Relaxed surfaces of MgS (P63/mmc)

Miller indices refer to the conventional cell with roughly a = 3.7 Å, c = 6.0 Å. A slab's termination, or an adsorbate's site, needn't be the most stable one. Unless it was free, the lattice is the bulk crystal's, which may come from another functional.

A (11-24) slab (18 Mg and 18 S atoms), relaxed in r2SCAN:
36
Lattice="6.3145 0 0 0 9.5367 0 0 0 23.7194" pbc="T T F"
S 0.868 1.671 7.09
S 5.446 6.439 7.09
Mg 0.107 4.024 7.365
Mg 6.207 8.792 7.365
S 4.14 0.172 8.307
S 2.174 4.94 8.307
Mg 2.911 2.382 8.37
Mg 3.404 7.15 8.37
Mg 6.24 1.239 9.48
S 5.186 3.573 9.476
Mg 0.075 6.007 9.48
S 1.128 8.342 9.476
S 2.07 2.161 10.72
Mg 3.128 4.54 10.66
S 4.244 6.93 10.72
Mg 3.187 9.308 10.66
S 5.258 0.772 11.86
Mg 0 3.156 11.86
S 1.057 5.54 11.86
Mg 0 7.924 11.86
S 4.244 4.151 13
S 2.07 8.919 13
Mg 3.187 1.772 13.059
Mg 3.128 6.54 13.059
Mg 6.24 0.304 14.239
S 1.128 2.738 14.243
Mg 0.075 5.073 14.239
S 5.186 7.507 14.243
Mg 3.404 3.93 15.349
Mg 2.911 8.698 15.349
S 4.14 1.372 15.412
S 2.174 6.14 15.412
Mg 6.207 2.288 16.355
Mg 0.107 7.057 16.355
S 5.446 4.641 16.63
S 0.868 9.409 16.63

A (10-12) slab (14 Mg and 14 S atoms), relaxed in r2SCAN:
28
Lattice="3.6457 0 0 0 8.8124 0 0 0 28.2679" pbc="T T F"
S 1.823 0.244 7.187
Mg 0 1.892 7.571
S 1.823 4.02 7.758
Mg 1.823 6.551 7.766
S 0 6.861 9.39
Mg 0 4.253 9.625
Mg 1.823 8.782 9.713
S 0 1.739 10.13
S 1.823 4.6 11.55
Mg 0 6.389 11.948
Mg 1.823 2.044 11.954
S 1.823 8.255 12.284
S 0 2.345 13.772
Mg 1.823 4.169 14.134
Mg 0 8.576 14.134
S 0 5.994 14.496
S 1.823 0.083 15.984
Mg 0 1.95 16.32
Mg 1.823 6.295 16.314
S 1.823 3.739 16.718
S 0 6.599 18.138
Mg 0 4.086 18.643
Mg 1.823 8.369 18.555
S 0 1.477 18.878
Mg 1.823 1.787 20.502
S 1.823 4.318 20.51
Mg 0 6.447 20.697
S 1.823 8.094 21.081

A (10-11) slab (24 Mg and 24 S atoms), relaxed in r2SCAN:
48
Lattice="7.1468 0 0 -1.8597 7.0502 0 0 0 31.1707" pbc="T T F"
Mg 5.102 6.971 7.763
S 3.854 2.9 8.277
S 2.919 6.412 8.287
Mg 1.705 4.138 8.641
S 0.402 1.999 8.71
S -0.42 5.545 8.694
Mg 2.646 0.779 8.777
Mg 5.237 1.514 9.897
Mg 4.331 4.782 9.894
S 3.048 0.808 11.224
S 2.074 4.314 11.164
Mg 0.769 2.065 11.382
Mg -0.165 5.637 11.354
S 4.739 6.899 11.545
S 5.693 3.396 11.589
Mg 3.42 2.801 12.798
Mg 2.508 6.302 12.771
S 1.167 2.194 13.959
S 0.24 5.718 13.951
Mg 6.073 3.491 14.192
Mg 5.145 7.009 14.156
S 4.76 1.253 14.409
S 3.822 4.781 14.412
Mg 2.5 0.651 15.578
Mg 1.565 4.191 15.592
S 0.243 0.062 16.758
S -0.694 3.59 16.762
Mg 5.139 1.352 16.979
Mg 4.207 4.884 17.015
S 2.899 2.649 17.212
S 1.966 6.175 17.22
Mg 0.645 2.041 18.372
Mg -0.302 5.591 18.399
S 5.519 1.447 19.582
S 4.614 4.994 19.626
Mg 3.297 2.778 19.789
Mg 2.371 6.256 19.817
S 1.017 4.035 19.947
S 1.991 0.529 20.006
Mg 6.881 0.061 21.277
Mg 5.975 3.328 21.274
Mg 1.419 4.064 22.394
Mg 2.36 0.704 22.53
S 3.663 2.844 22.46
S 2.626 6.348 22.477
S 0.211 1.943 22.893
S -0.714 5.481 22.884
Mg 4.251 4.922 23.408

A (20-23) slab (36 Mg and 36 S atoms), relaxed in r2SCAN:
72
Lattice="7.2913 0 0 1.8228 15.5195 0 0 0 25.5747" pbc="T T F"
S 5.468 9.048 7.726
S 1.823 9.216 7.747
Mg 1.818 15.178 7.715
S 5.466 12.678 7.759
Mg 3.735 10.814 7.886
Mg 7.2 10.815 7.892
S 1.822 12.86 7.857
Mg 5.467 6.814 8.69
Mg 1.823 6.895 8.654
S 1.82 0.749 8.764
S 5.468 0.737 8.783
Mg 3.644 2.46 9.033
S 1.822 4.403 9.008
S 5.467 4.365 9.019
Mg 7.292 2.486 9.157
Mg 3.784 13.435 9.479
Mg 7.148 13.441 9.481
S 3.638 7.365 10.25
S 7.298 7.367 10.251
Mg 1.822 9.33 10.292
Mg 5.468 9.289 10.285
S 3.65 11.085 10.481
S 7.285 11.085 10.476
Mg 3.638 4.851 10.9
Mg 7.299 4.876 10.924
Mg 1.803 0.457 11.449
S 1.83 14.179 11.378
S 5.462 14.177 11.36
Mg 5.488 0.441 11.49
S 3.641 2.336 11.582
S 7.295 2.367 11.65
Mg 1.831 11.713 12.178
Mg 5.459 11.686 12.194
S 1.827 5.441 12.677
S 5.465 5.434 12.669
Mg 3.646 7.304 12.787
Mg 7.291 7.304 12.787
S 1.826 9.174 12.906
S 5.465 9.167 12.898
Mg 1.832 2.922 13.381
Mg 5.46 2.895 13.396
S 7.288 12.241 13.925
S 3.651 12.272 13.992
Mg 1.804 14.167 14.085
Mg 5.489 14.152 14.126
S 1.83 0.432 14.215
S 5.461 0.429 14.197
Mg 7.283 9.733 14.651
Mg 3.653 9.758 14.674
S 3.641 3.523 15.094
S 7.297 3.523 15.099
Mg 1.823 5.319 15.289
Mg 5.47 5.278 15.283
S 3.653 7.243 15.325
S 7.285 7.242 15.324
Mg 0.143 1.168 16.094
Mg 3.508 1.173 16.096
Mg 7.291 12.122 16.417
Mg 3.647 12.148 16.542
S 1.824 10.244 16.556
S 5.469 10.205 16.567
S 1.823 13.871 16.792
S 5.471 13.859 16.81
Mg 5.468 7.713 16.921
Mg 1.824 7.794 16.884
S 5.469 1.749 17.718
Mg 3.556 3.794 17.689
Mg 7.382 3.793 17.683
S 1.825 1.93 17.816
S 5.469 5.392 17.828
S 1.823 5.56 17.849
Mg 7.296 14.95 17.86
